Relaxed structures from a DFT study of Re at the coincidence interface of Mo(110) with O-terminated α-quartz SiO2(0001)

They can include metastable forms and reference structures, such as a clean host or a free molecule. Learned potentials proposed many of the starting structures, and made any amorphous part.

A slab (Mo100O72ReSi30, net moment 3.5 μB), relaxed in r2SCAN with the first 35 atoms held:
203
Lattice="-5.4572 7.7176 0 -11.8239 -5.1451 0 0 0 35.64" pbc="T T F"
Si -12.531 -2.792 15.338
Si -7.523 -2.19 15.453
Si -14.877 1.474 15.468
Si -10.098 1.715 15.466
Si -5.642 1.717 15.479
Si -8.305 5.784 15.452
O -11.284 -2.181 16.149
O -13.486 1.748 16.289
O -7.02 1.66 16.337
O -9.639 5.588 16.342
O -8.462 -3.113 16.423
O -1.855 1.932 16.425
O -6.837 -1.115 16.478
O -10.925 0.724 16.47
O -9.459 2.805 16.505
O -16.039 1.476 16.639
O -4.506 1.902 16.625
O -7.241 6.363 16.605
Mo -7.851 2.904 17.947
Mo -13.236 3.101 17.922
Mo -7.103 0.399 17.982
Mo -1.542 0.508 18.017
Mo -12.432 0.595 17.952
Mo -11.426 -2.147 18.101
Mo -5.852 -2.061 18.081
Mo -5.995 5.548 18.121
Mo -8.857 -2.112 18.238
Mo -9.684 0.322 18.194
Mo -16.141 3.01 18.227
Mo -5.123 3.145 18.238
Mo -2.332 3.076 18.17
Mo -10.656 3.222 18.189
Mo -8.697 5.745 18.187
Mo -15.092 0.411 18.263
Mo -4.177 0.569 18.258
O -3.884 0.284 6.489
O -6.86 4.26 6.543
O -13.826 -0.552 6.609
O -9.393 -0.782 6.69
O -11.233 -4.003 6.813
O -12.018 2.919 6.925
O -3.334 3.763 7.005
O -8.003 1.274 7.316
O -9.922 -3.287 7.416
O -9.957 5.659 7.542
O -5.91 -2.205 7.77
Si -3.974 -0.499 7.882
Si -8.971 0.088 7.991
O -8.26 2.531 7.991
Si -6.903 3.516 7.964
Si -13.982 -1.16 8.093
Si -11.824 3.932 8.133
Si -10.669 -4.453 8.261
O -5.565 2.691 8.344
O -15.461 1.844 8.548
O -13.082 -2.358 8.65
O -2.563 -0.824 8.641
O -10.206 0.739 8.815
O -4.871 0.251 9.014
O -13.184 4.334 8.969
O -8.113 -0.75 9.073
O -10.796 3.3 9.225
O -7.203 4.451 9.262
O -14.233 -0.262 9.405
O -11.473 -4.1 9.623
Si -5.306 1.69 9.576
Si -7.91 5.781 9.809
Si -7.825 -2.08 9.921
Si -15.125 0.99 9.876
Si -10.449 1.889 9.912
Si -12.438 -2.867 10.034
O -9.355 5.405 10.409
O -6.639 1.543 10.455
O -4.191 2.334 10.562
O -4.631 5.591 10.606
O -6.485 -1.938 10.799
O -11.575 -1.733 10.807
O -11.696 1.451 10.848
O -14.292 1.871 10.944
O -9.183 2.037 10.904
O -9.025 -2.302 10.97
O -1.721 1.794 11.102
O -7.072 6.388 11.055
Si -5.056 -2.098 11.48
Si -7.753 1.778 11.565
Si -3.104 2.328 11.738
Si -5.653 6.102 11.741
Si -10.323 -1.904 11.811
Si -12.938 1.744 11.807
O -4.793 -0.742 12.315
O -16.898 2.284 12.415
O -2.979 3.819 12.37
O -7.729 0.448 12.497
O -7.442 3.041 12.531
O -10.475 4.388 12.546
O -12.764 3.136 12.631
O -10.126 -0.534 12.662
O -10.542 -3.06 12.905
O -13.062 0.55 12.896
O -3.478 1.388 12.995
O -5.821 5.046 12.953
Si -13.954 -0.615 13.542
Si -8.8 -0.183 13.512
Si -4.159 0.045 13.539
Si -11.521 3.65 13.52
Si -10.945 -4.451 13.56
Si -6.674 3.887 13.647
O -8.306 -1.534 14.227
O -13.037 -1.719 14.264
O -3.034 -0.808 14.324
O -10.914 2.356 14.258
O -15.162 2.643 14.403
O -5.639 2.991 14.503
O -12.146 -4.182 14.612
O -5.335 0.403 14.608
O -14.885 0.048 14.709
O -8.981 0.843 14.734
O -7.734 4.464 14.744
O -11.862 4.626 14.754
Mo -11.515 1.796 20.226
Mo -8.725 1.765 20.244
Mo -12.398 -3.367 20.341
Mo -9.656 -3.39 20.314
Mo -13.25 -0.811 20.319
Mo -10.596 -0.781 20.33
Mo -7.818 -0.83 20.333
Mo -5.131 -0.786 20.291
Mo -14.178 1.759 20.283
Mo -6.049 1.796 20.289
Mo -3.264 1.77 20.311
Mo -9.641 4.336 20.303
Mo -12.406 4.378 20.337
Mo -6.946 4.357 20.295
Mo -5.144 6.934 20.296
Mo -2.355 -0.797 20.372
Mo -4.183 4.353 20.35
Mo -8.76 -2.072 22.545
Mo -6.011 -2.094 22.535
Mo -15.112 0.493 22.546
Mo -12.377 0.493 22.547
Mo -9.671 0.498 22.512
Mo -6.934 0.482 22.535
Mo -5.109 3.047 22.549
Mo -13.288 3.061 22.536
Mo -10.554 3.055 22.522
Mo -7.842 3.055 22.533
Mo -8.756 5.639 22.54
Mo -11.469 -2.101 22.57
Mo -4.206 0.488 22.556
Mo -1.473 0.488 22.557
Mo -16.019 3.052 22.556
Mo -2.375 3.068 22.564
Mo -6.017 5.62 22.567
Mo -12.383 -3.371 24.797
Mo -9.651 -3.381 24.788
Mo -13.297 -0.802 24.776
Mo -10.567 -0.807 24.782
Mo -7.841 -0.797 24.755
Mo -5.107 -0.798 24.771
Mo -2.378 -0.79 24.796
Mo -14.206 1.771 24.781
Mo -11.475 1.767 24.758
Mo -8.748 1.774 24.752
Mo -6.02 1.78 24.759
Mo -3.289 1.775 24.788
Mo -12.387 4.342 24.752
Mo -9.658 4.346 24.76
Mo -4.193 4.344 24.791
Mo -6.929 4.358 24.756
Mo -5.103 6.925 24.784
Mo -11.487 -2.087 27.041
Mo -8.737 -2.099 27.017
Mo -6.022 -2.081 27.006
Mo -15.113 0.485 26.996
Mo -12.39 0.493 27.01
Mo -9.67 0.472 27.006
Mo -6.923 0.485 26.999
Mo -4.209 0.506 27.021
Mo -1.459 0.488 27.044
Mo -13.286 3.048 27.007
Mo -2.356 3.046 27.049
Mo -16.043 3.075 27.047
Mo -10.575 3.074 27
Mo -7.833 3.055 26.995
Mo -5.116 3.07 27.001
Mo -8.741 5.642 27.025
Mo -6.012 5.63 27.016
Mo -9.579 -3.328 29.097
Mo -5.16 -0.833 29.137
Mo -2.412 -0.83 29.089
Mo -13.306 -0.692 29.109
Mo -10.531 -0.749 29.081
Mo -7.796 -0.74 29.142
Mo -3.365 1.747 29.102
Mo -14.166 1.759 29.136
Mo -11.447 1.825 29.144
Re -8.748 1.776 29.051
Mo -6.021 1.767 29.147
Mo -12.395 4.348 29.14
Mo -9.655 4.329 29.145
Mo -6.947 4.289 29.134
Mo -4.237 4.354 29.138
Mo -5.09 6.809 29.107

A slab (Mo100O72ReSi30, net moment 3.5 μB), relaxed in r2SCAN with the first 35 atoms held:
203
Lattice="-5.4572 7.7176 0 -11.8239 -5.1451 0 0 0 35.64" pbc="T T F"
Si -12.531 -2.792 15.338
Si -7.523 -2.19 15.453
Si -14.877 1.474 15.468
Si -10.098 1.715 15.466
Si -5.642 1.717 15.479
Si -8.305 5.784 15.452
O -11.284 -2.181 16.149
O -13.486 1.748 16.289
O -7.02 1.66 16.337
O -9.639 5.588 16.342
O -8.462 -3.113 16.423
O -1.855 1.932 16.425
O -6.837 -1.115 16.478
O -10.925 0.724 16.47
O -9.459 2.805 16.505
O -16.039 1.476 16.639
O -4.506 1.902 16.625
O -7.241 6.363 16.605
Mo -7.851 2.904 17.947
Mo -13.236 3.101 17.922
Mo -7.103 0.399 17.982
Mo -1.542 0.508 18.017
Mo -12.432 0.595 17.952
Mo -11.426 -2.147 18.101
Mo -5.852 -2.061 18.081
Mo -5.995 5.548 18.121
Mo -8.857 -2.112 18.238
Mo -9.684 0.322 18.194
Mo -16.141 3.01 18.227
Mo -5.123 3.145 18.238
Mo -2.332 3.076 18.17
Mo -10.656 3.222 18.189
Mo -8.697 5.745 18.187
Mo -15.092 0.411 18.263
Mo -4.177 0.569 18.258
O -3.888 0.283 6.489
O -6.86 4.258 6.543
O -13.826 -0.555 6.609
O -9.39 -0.784 6.69
O -11.234 -4.005 6.813
O -12.022 2.918 6.926
O -3.335 3.762 7.006
O -8.006 1.275 7.315
O -9.922 -3.288 7.415
O -9.96 5.658 7.542
O -5.913 -2.205 7.769
Si -3.976 -0.501 7.882
Si -8.972 0.087 7.991
O -8.26 2.531 7.992
Si -6.903 3.515 7.964
Si -13.983 -1.161 8.094
Si -11.827 3.932 8.133
Si -10.669 -4.453 8.261
O -5.564 2.69 8.345
O -15.462 1.843 8.548
O -2.564 -0.825 8.639
O -13.083 -2.36 8.651
O -10.207 0.739 8.814
O -4.872 0.25 9.014
O -13.186 4.335 8.97
O -8.113 -0.749 9.074
O -10.797 3.3 9.224
O -7.202 4.451 9.262
O -14.232 -0.262 9.404
O -11.472 -4.1 9.623
Si -5.305 1.689 9.577
Si -7.91 5.78 9.808
Si -7.825 -2.079 9.922
Si -15.125 0.99 9.876
Si -10.45 1.889 9.911
Si -12.438 -2.868 10.035
O -9.354 5.405 10.41
O -6.637 1.544 10.458
O -4.187 2.332 10.561
O -4.631 5.59 10.606
O -6.484 -1.938 10.798
O -11.574 -1.732 10.806
O -11.696 1.451 10.848
O -14.292 1.87 10.944
O -9.183 2.038 10.902
O -9.024 -2.3 10.973
O -1.718 1.794 11.105
O -7.071 6.389 11.053
Si -5.055 -2.098 11.48
Si -7.754 1.778 11.565
Si -3.103 2.328 11.738
Si -5.653 6.101 11.74
Si -10.323 -1.903 11.811
Si -12.939 1.744 11.807
O -4.793 -0.742 12.315
O -16.898 2.283 12.416
O -2.979 3.818 12.371
O -7.73 0.447 12.496
O -7.444 3.039 12.533
O -10.475 4.388 12.546
O -12.765 3.136 12.632
O -10.128 -0.534 12.663
O -10.543 -3.061 12.904
O -13.062 0.55 12.896
O -3.479 1.388 12.995
O -5.822 5.044 12.951
Si -13.954 -0.615 13.542
Si -8.8 -0.183 13.512
Si -4.159 0.045 13.539
Si -11.521 3.65 13.52
Si -10.945 -4.451 13.56
Si -6.674 3.886 13.648
O -8.307 -1.534 14.228
O -13.037 -1.719 14.264
O -3.034 -0.809 14.324
O -10.914 2.356 14.259
O -15.162 2.643 14.403
O -5.639 2.991 14.503
O -12.146 -4.182 14.613
O -5.335 0.403 14.608
O -14.885 0.048 14.709
O -8.981 0.844 14.734
O -7.734 4.464 14.744
O -11.862 4.626 14.753
Mo -11.515 1.796 20.226
Mo -8.726 1.765 20.245
Mo -12.398 -3.367 20.34
Mo -9.655 -3.39 20.312
Mo -13.25 -0.812 20.319
Mo -10.596 -0.78 20.33
Mo -7.818 -0.83 20.332
Mo -5.132 -0.786 20.291
Mo -14.177 1.759 20.283
Mo -6.05 1.796 20.289
Mo -3.264 1.77 20.312
Mo -9.641 4.336 20.303
Mo -12.406 4.378 20.337
Mo -6.946 4.356 20.296
Mo -4.182 4.353 20.349
Mo -5.144 6.934 20.294
Mo -2.355 -0.797 20.371
Mo -8.76 -2.069 22.543
Mo -6.011 -2.094 22.534
Mo -15.112 0.492 22.545
Mo -9.671 0.499 22.514
Mo -6.934 0.483 22.537
Mo -5.11 3.047 22.55
Mo -13.288 3.061 22.535
Mo -10.553 3.055 22.523
Mo -7.842 3.055 22.535
Mo -8.756 5.637 22.54
Mo -11.469 -2.101 22.568
Mo -12.378 0.494 22.551
Mo -4.206 0.488 22.556
Mo -1.473 0.486 22.556
Mo -16.018 3.053 22.553
Mo -2.372 3.067 22.565
Mo -6.017 5.619 22.562
Mo -12.377 -3.373 24.794
Mo -9.651 -3.381 24.783
Mo -13.297 -0.802 24.777
Mo -10.565 -0.804 24.789
Mo -7.842 -0.796 24.755
Mo -5.106 -0.798 24.769
Mo -2.376 -0.79 24.795
Mo -14.21 1.775 24.782
Mo -11.475 1.77 24.761
Mo -8.748 1.774 24.757
Mo -6.021 1.779 24.761
Mo -3.287 1.772 24.789
Mo -12.388 4.343 24.75
Mo -9.656 4.346 24.762
Mo -4.194 4.344 24.788
Mo -6.931 4.354 24.76
Mo -5.102 6.923 24.779
Mo -11.484 -2.1 27.036
Mo -8.746 -2.105 27.011
Mo -6.023 -2.082 26.999
Mo -15.114 0.491 26.99
Mo -12.392 0.494 27.005
Mo -9.67 0.477 27.018
Mo -6.929 0.484 27.003
Mo -4.212 0.502 27.017
Mo -1.444 0.493 27.042
Mo -2.357 3.041 27.042
Re -16.049 3.079 27.041
Mo -13.289 3.05 26.998
Mo -10.566 3.074 27.005
Mo -7.833 3.052 27.008
Mo -5.115 3.073 26.997
Mo -8.735 5.646 27.023
Mo -6.007 5.636 27.009
Mo -9.603 -3.342 29.08
Mo -10.551 -0.769 29.083
Mo -7.801 -0.771 29.128
Mo -5.158 -0.834 29.133
Mo -2.399 -0.818 29.083
Mo -13.318 -0.697 29.103
Mo -3.364 1.747 29.094
Mo -14.169 1.759 29.122
Mo -11.476 1.819 29.132
Mo -8.748 1.771 29.132
Mo -6.008 1.773 29.139
Mo -12.398 4.347 29.135
Mo -6.923 4.306 29.136
Mo -9.655 4.352 29.131
Mo -4.232 4.365 29.132
Mo -5.087 6.841 29.095

A slab (Mo101O72ReSi30, net moment 0.9 μB), relaxed in r2SCAN with the first 35 atoms held:
204
Lattice="-5.4572 7.7176 0 -11.8239 -5.1451 0 0 0 35.64" pbc="T T F"
Si -12.531 -2.792 15.338
Si -7.523 -2.19 15.453
Si -14.877 1.474 15.468
Si -10.098 1.715 15.466
Si -5.642 1.717 15.479
Si -8.305 5.784 15.452
O -11.284 -2.181 16.149
O -13.486 1.748 16.289
O -7.02 1.66 16.337
O -9.639 5.588 16.342
O -8.462 -3.113 16.423
O -1.855 1.932 16.425
O -6.837 -1.115 16.478
O -10.925 0.724 16.47
O -9.459 2.805 16.505
O -16.039 1.476 16.639
O -4.506 1.902 16.625
O -7.241 6.363 16.605
Mo -7.851 2.904 17.947
Mo -13.236 3.101 17.922
Mo -7.103 0.399 17.982
Mo -1.542 0.508 18.017
Mo -12.432 0.595 17.952
Mo -11.426 -2.147 18.101
Mo -5.852 -2.061 18.081
Mo -5.995 5.548 18.121
Mo -8.857 -2.112 18.238
Mo -9.684 0.322 18.194
Mo -16.141 3.01 18.227
Mo -5.123 3.145 18.238
Mo -2.332 3.076 18.17
Mo -10.656 3.222 18.189
Mo -8.697 5.745 18.187
Mo -15.092 0.411 18.263
Mo -4.177 0.569 18.258
O -8.21 -2.539 5.061
O -5.989 -1.218 5.194
Re -7.128 -1.932 6.191
O -13.995 -0.188 6.418
O -7.313 3.974 6.636
O -10.784 -4.32 6.726
O -12.604 -0.314 6.708
O -12.034 4.114 6.801
O -8.296 -0.672 6.891
O -9.657 -3.444 7.47
O -5.785 -1.383 7.826
Si -13.639 0.441 7.944
Si -7.144 3.142 7.913
O -7.924 1.678 7.987
O -12.873 1.894 8.008
Si -8.564 0.255 8.236
Si -12.229 3.334 8.229
Si -11.013 -3.87 8.268
O -3.007 -1.295 8.377
O -5.629 2.718 8.445
O -15.131 0.91 8.465
O -12.153 -2.811 8.592
Si -4.572 -0.952 8.692
O -10.101 0.514 8.757
O -10.811 3.071 8.99
O -13.334 -0.594 9.192
O -13.1 4.337 9.167
O -7.695 3.971 9.31
O -7.939 -0.688 9.389
O -4.632 0.468 9.414
O -16.352 2.901 9.556
Si -8.107 5.452 9.635
Si -12.804 -1.966 9.804
Si -10.495 1.7 9.815
Si -5.399 1.854 9.763
Si -15.546 1.514 9.872
Si -7.879 -2.106 10.122
O -9.773 5.594 10.142
O -6.769 1.483 10.5
O -2.087 2.267 10.57
O -4.755 5.658 10.614
O -11.788 1.348 10.719
O -9.253 -2.331 10.9
O -14.355 1.862 10.921
O -9.306 1.945 10.877
O -4.604 2.637 10.919
O -7.301 6.128 10.863
O -11.745 -1.628 10.966
O -6.683 -2.006 11.193
Si -5.155 -2.076 11.591
Si -7.888 1.705 11.593
Si -12.977 1.711 11.741
Si -3.22 2.511 11.697
Si -5.89 6.035 11.681
Si -10.476 -1.95 11.866
O -4.695 -0.735 12.307
O -5.468 7.41 12.404
O -7.855 0.349 12.475
O -12.675 3.12 12.51
O -3.021 3.91 12.462
O -10.364 4.363 12.542
O -7.626 2.94 12.601
O -10.235 -0.624 12.768
O -3.263 1.349 12.839
O -10.634 -3.198 12.85
O -13.07 0.589 12.902
O -6.006 4.964 12.865
Si -11.101 -4.561 13.522
Si -4.035 0.102 13.505
Si -11.492 3.632 13.484
Si -13.914 -0.59 13.592
Si -8.883 -0.239 13.553
Si -6.787 3.814 13.648
O -12.977 -1.737 14.214
O -8.37 -1.575 14.255
O -2.972 -0.805 14.308
O -10.915 2.352 14.251
O -15.274 2.486 14.271
O -5.236 0.468 14.539
O -5.685 2.98 14.476
O -12.184 -4.217 14.662
O -8.987 0.836 14.734
O -11.88 4.654 14.663
O -14.81 0 14.808
O -7.796 4.435 14.756
Mo -11.515 1.796 20.225
Mo -8.725 1.765 20.244
Mo -12.398 -3.367 20.339
Mo -9.655 -3.39 20.312
Mo -13.25 -0.811 20.317
Mo -10.596 -0.781 20.329
Mo -7.818 -0.83 20.332
Mo -5.132 -0.786 20.291
Mo -14.177 1.759 20.282
Mo -6.05 1.795 20.289
Mo -3.265 1.77 20.311
Mo -9.64 4.336 20.302
Mo -12.405 4.378 20.337
Mo -6.946 4.356 20.294
Mo -4.182 4.353 20.348
Mo -5.144 6.934 20.295
Mo -2.355 -0.796 20.369
Mo -8.76 -2.07 22.545
Mo -6.011 -2.094 22.534
Mo -15.112 0.493 22.544
Mo -12.376 0.493 22.547
Mo -9.671 0.498 22.514
Mo -6.934 0.483 22.536
Mo -5.111 3.048 22.549
Mo -13.287 3.061 22.535
Mo -10.553 3.055 22.523
Mo -7.842 3.055 22.535
Mo -8.755 5.637 22.54
Mo -11.47 -2.101 22.567
Mo -4.206 0.488 22.555
Mo -1.474 0.488 22.555
Mo -16.018 3.054 22.553
Mo -2.374 3.068 22.561
Mo -6.017 5.621 22.564
Mo -12.387 4.343 24.75
Mo -12.382 -3.369 24.794
Mo -9.651 -3.379 24.784
Mo -13.297 -0.801 24.773
Mo -10.563 -0.802 24.787
Mo -7.84 -0.796 24.756
Mo -5.105 -0.798 24.769
Mo -2.378 -0.791 24.793
Mo -14.205 1.772 24.777
Mo -11.473 1.769 24.759
Mo -8.748 1.774 24.757
Mo -6.02 1.779 24.761
Mo -3.289 1.774 24.785
Mo -9.657 4.345 24.761
Mo -4.194 4.344 24.787
Mo -6.932 4.354 24.761
Mo -5.104 6.924 24.781
Mo -11.485 -2.085 27.033
Mo -8.74 -2.1 27.013
Mo -6.022 -2.081 26.999
Mo -15.112 0.486 26.99
Mo -12.391 0.491 27.006
Mo -9.667 0.477 27.019
Mo -6.926 0.487 27.003
Mo -4.207 0.503 27.015
Mo -1.46 0.49 27.038
Mo -7.835 3.049 27.008
Mo -2.358 3.046 27.043
Mo -16.041 3.075 27.04
Mo -13.287 3.05 26.999
Mo -10.57 3.073 27.006
Mo -5.115 3.072 26.998
Mo -8.736 5.643 27.023
Mo -6.011 5.631 27.01
Mo -9.583 -3.339 29.093
Mo -10.545 -0.768 29.085
Mo -7.797 -0.765 29.129
Mo -5.153 -0.833 29.132
Mo -2.402 -0.821 29.085
Mo -13.318 -0.699 29.107
Mo -14.166 1.759 29.133
Mo -11.471 1.818 29.134
Mo -8.749 1.771 29.134
Mo -6.004 1.772 29.138
Mo -3.362 1.75 29.098
Mo -12.398 4.349 29.139
Mo -6.93 4.302 29.137
Mo -9.655 4.352 29.132
Mo -4.233 4.365 29.135
Mo -5.083 6.822 29.105

A slab (Mo101O72Si30, net moment 5.5 μB), relaxed in r2SCAN with the first 35 atoms held:
203
Lattice="-5.4572 7.7176 0 -11.8239 -5.1451 0 0 0 35.64" pbc="T T F"
Si -12.531 -2.792 15.338
Si -7.523 -2.19 15.453
Si -14.877 1.474 15.468
Si -10.098 1.715 15.466
Si -5.642 1.717 15.479
Si -8.305 5.784 15.452
O -11.284 -2.181 16.149
O -13.486 1.748 16.289
O -7.02 1.66 16.337
O -9.639 5.588 16.342
O -8.462 -3.113 16.423
O -1.855 1.932 16.425
O -6.837 -1.115 16.478
O -10.925 0.724 16.47
O -9.459 2.805 16.505
O -16.039 1.476 16.639
O -4.506 1.902 16.625
O -7.241 6.363 16.605
Mo -7.851 2.904 17.947
Mo -13.236 3.101 17.922
Mo -7.103 0.399 17.982
Mo -1.542 0.508 18.017
Mo -12.432 0.595 17.952
Mo -11.426 -2.147 18.101
Mo -5.852 -2.061 18.081
Mo -5.995 5.548 18.121
Mo -8.857 -2.112 18.238
Mo -9.684 0.322 18.194
Mo -16.141 3.01 18.227
Mo -5.123 3.145 18.238
Mo -2.332 3.076 18.17
Mo -10.656 3.222 18.189
Mo -8.697 5.745 18.187
Mo -15.092 0.411 18.263
Mo -4.177 0.569 18.258
O -9.282 -2.26 4.381
O -8.29 -2.341 5.041
O -12.055 -0.278 6.239
O -13.28 -0.008 6.631
O -11.549 3.537 6.6
O -7.41 3.909 6.687
O -11.613 -4.8 6.754
O -10.231 -3.959 6.888
O -9.781 -0.394 6.876
O -8.283 1.688 7.897
Si -7.294 2.968 7.951
Si -11.28 -3.996 8.117
O -5.585 -2.359 8.056
Si -9.052 0.277 8.144
Si -13.337 0.737 8.18
O -12.401 1.991 8.188
Si -11.778 3.647 8.218
O -5.787 2.401 8.303
O -8.4 6.257 8.436
O -14.894 1.081 8.462
O -12.134 -2.724 8.556
Si -4.557 -1.399 8.72
O -7.988 -0.795 8.781
O -13.137 4.262 8.954
O -4.927 0.09 9.157
O -13.069 -0.441 9.261
O -10.154 0.555 9.318
O -10.638 3.236 9.362
O -7.575 3.878 9.361
O -16.4 2.936 9.487
Si -5.52 1.527 9.615
Si -7.871 -2.074 9.742
Si -7.978 5.359 9.728
Si -12.71 -1.9 9.814
Si -15.491 1.642 9.842
Si -10.479 1.865 10.187
O -9.592 5.513 10.306
O -6.904 1.312 10.405
O -2.099 2.403 10.488
O -4.61 5.682 10.585
O -9.171 -2.203 10.695
O -4.613 2.288 10.722
O -6.634 -1.874 10.805
O -14.374 2.057 10.932
O -7.137 6.073 10.896
O -11.705 -1.716 11.041
O -11.785 1.553 11.069
O -9.28 2.074 11.262
Si -5.25 -2.101 11.536
Si -3.274 2.414 11.591
Si -7.777 1.739 11.665
Si -5.719 6.072 11.694
Si -10.314 -1.93 11.775
Si -13.113 1.808 11.894
O -5.332 7.503 12.32
O -4.833 -0.803 12.359
O -7.276 3.032 12.497
O -3.206 3.759 12.497
O -10.604 4.333 12.494
O -7.661 0.446 12.636
O -10.075 -0.588 12.662
O -3.245 1.214 12.7
O -10.391 -3.166 12.809
O -12.923 3.148 12.806
O -13.312 0.54 12.87
O -5.813 5.099 12.973
Si -10.993 -4.482 13.473
Si -8.793 -0.214 13.55
Si -4.068 0.059 13.465
Si -14.079 -0.67 13.589
Si -11.589 3.62 13.566
Si -6.631 3.907 13.666
O -13.061 -1.737 14.239
O -8.304 -1.584 14.217
O -10.91 2.337 14.245
O -3.001 -0.807 14.311
O -15.25 2.5 14.29
O -5.231 0.504 14.515
O -12.128 -4.151 14.573
O -5.616 3.045 14.565
O -7.756 4.466 14.708
O -14.903 -0.019 14.833
O -8.999 0.796 14.776
O -11.827 4.632 14.79
Mo -11.515 1.795 20.225
Mo -8.725 1.765 20.244
Mo -12.398 -3.367 20.339
Mo -9.655 -3.39 20.313
Mo -13.25 -0.812 20.317
Mo -10.595 -0.781 20.329
Mo -7.818 -0.83 20.332
Mo -5.132 -0.786 20.291
Mo -14.177 1.759 20.282
Mo -6.05 1.796 20.289
Mo -3.265 1.77 20.311
Mo -9.641 4.336 20.302
Mo -12.406 4.378 20.337
Mo -6.946 4.356 20.295
Mo -4.183 4.353 20.349
Mo -5.144 6.934 20.295
Mo -2.355 -0.797 20.37
Mo -8.76 -2.07 22.545
Mo -6.011 -2.094 22.534
Mo -15.112 0.493 22.544
Mo -12.376 0.493 22.548
Mo -9.671 0.498 22.514
Mo -6.934 0.483 22.536
Mo -5.111 3.047 22.549
Mo -13.287 3.06 22.535
Mo -10.553 3.055 22.523
Mo -7.842 3.055 22.535
Mo -8.756 5.637 22.54
Mo -11.47 -2.101 22.567
Mo -4.206 0.488 22.555
Mo -1.474 0.487 22.555
Mo -16.018 3.053 22.553
Mo -2.374 3.068 22.561
Mo -6.016 5.621 22.565
Mo -12.382 -3.369 24.794
Mo -9.651 -3.38 24.784
Mo -13.297 -0.801 24.773
Mo -10.563 -0.802 24.788
Mo -7.84 -0.796 24.756
Mo -5.105 -0.798 24.769
Mo -2.378 -0.791 24.793
Mo -14.205 1.772 24.777
Mo -11.473 1.769 24.759
Mo -8.748 1.774 24.757
Mo -6.02 1.779 24.761
Mo -3.289 1.774 24.785
Mo -12.387 4.343 24.75
Mo -9.657 4.345 24.761
Mo -4.194 4.344 24.787
Mo -6.932 4.353 24.761
Mo -5.104 6.923 24.781
Mo -11.485 -2.086 27.034
Mo -8.74 -2.1 27.013
Mo -6.022 -2.081 26.999
Mo -15.112 0.486 26.99
Mo -12.391 0.491 27.006
Mo -9.667 0.477 27.019
Mo -6.926 0.487 27.004
Mo -4.207 0.503 27.015
Mo -1.46 0.49 27.039
Mo -7.835 3.049 27.008
Mo -2.358 3.046 27.043
Mo -16.041 3.074 27.04
Mo -13.287 3.05 27
Mo -10.57 3.073 27.006
Mo -5.115 3.072 26.998
Mo -8.736 5.642 27.024
Mo -6.011 5.631 27.011
Mo -9.582 -3.339 29.094
Mo -10.545 -0.769 29.085
Mo -7.797 -0.765 29.129
Mo -5.153 -0.833 29.132
Mo -2.402 -0.822 29.085
Mo -13.318 -0.7 29.107
Mo -3.362 1.75 29.098
Mo -14.166 1.759 29.133
Mo -11.471 1.818 29.134
Mo -8.749 1.771 29.134
Mo -6.004 1.772 29.138
Mo -12.398 4.349 29.139
Mo -6.93 4.301 29.137
Mo -9.655 4.351 29.132
Mo -4.233 4.365 29.135
Mo -5.083 6.822 29.106
